Relaxed structures from a DFT study of a free-standing 0.67 nm thick (110) film of Rh (Fm-3m); 5 atomic layers, with 9.8 O atoms/nm² adsorbed in an ordered layer on the top face

They can include metastable forms, forms that only their symmetry keeps from distorting, and reference structures, such as a clean host or a free molecule. Many lattices were held, and may come from another functional.

A film (1 O and 5 Rh atoms), relaxed in PBEsol:
6
Lattice="2.6902 0 0 0 3.8045 0 0 0 20.4" pbc="T T F"
Rh 0.008 0.003 7.61
Rh 1.352 1.906 8.804
Rh 0.005 0.004 10.202
Rh 1.349 1.906 11.579
Rh 0.004 0.006 12.857
O 0.005 3.804 14.562

A film (1 O and 5 Rh atoms), relaxed in PBEsol:
6
Lattice="2.6902 0 0 0 3.8045 0 0 0 20.4" pbc="T T F"
Rh 2.689 0.054 7.624
Rh 1.347 1.957 8.775
Rh 0.004 0.055 10.199
Rh 1.35 1.958 11.504
Rh 0.01 0.056 12.826
O 1.356 0.062 14.153

A film (1 O and 5 Rh atoms), relaxed in PBEsol:
6
Lattice="2.6902 0 0 0 3.8045 0 0 0 20.4" pbc="T T F"
Rh 0.006 0.092 7.596
Rh 1.35 1.983 8.779
Rh 0.005 0.087 10.191
Rh 1.35 2.028 11.545
Rh 0.005 0.063 12.813
O 0.006 0.522 14.458

A film (1 O and 5 Rh atoms), relaxed in PBEsol:
6
Lattice="2.6902 0 0 0 3.8045 0 0 0 20.4" pbc="T T F"
Rh 0.009 3.784 7.649
Rh 1.354 1.87 8.864
Rh 0.009 3.757 10.151
Rh 1.354 1.945 11.544
Rh 0.009 0.026 12.812
O 1.354 1.32 13.442

A film (1 O and 5 Rh atoms), relaxed in r2SCAN:
6
Lattice="2.6902 0 0 0 3.8045 0 0 0 20.4" pbc="T T F"
Rh 0.009 3.785 7.618
Rh 1.354 1.868 8.844
Rh 0.009 3.755 10.139
Rh 1.354 1.941 11.553
Rh 0.009 0.016 12.853
O 1.354 1.335 13.457

A film (1 O and 5 Rh atoms, net moment 0.9 μB), relaxed in r2SCAN:
6
Lattice="2.6902 0 0 0 3.8045 0 0 0 20.4" pbc="T T F"
Rh 0.009 3.786 7.616
Rh 1.354 1.866 8.844
Rh 0.009 3.755 10.139
Rh 1.354 1.943 11.554
Rh 0.009 0.017 12.852
O 1.354 1.334 13.459

A film (1 O and 5 Rh atoms), relaxed in PBEsol:
6
Lattice="2.6902 0 0 0 3.8045 0 0 0 20.4" pbc="T T F"
Rh 2.669 0.003 7.618
Rh 1.33 1.905 8.806
Rh 2.658 0.003 10.137
Rh 1.293 1.905 11.476
Rh 0.121 0.003 12.856
O 0.479 1.905 13.346

A film (1 O and 5 Rh atoms), relaxed in r2SCAN:
6
Lattice="2.6902 0 0 0 3.8045 0 0 0 20.4" pbc="T T F"
Rh 2.66 0.003 7.584
Rh 1.321 1.905 8.78
Rh 2.647 0.003 10.12
Rh 1.273 1.905 11.479
Rh 0.144 0.003 12.911
O 0.506 1.905 13.367
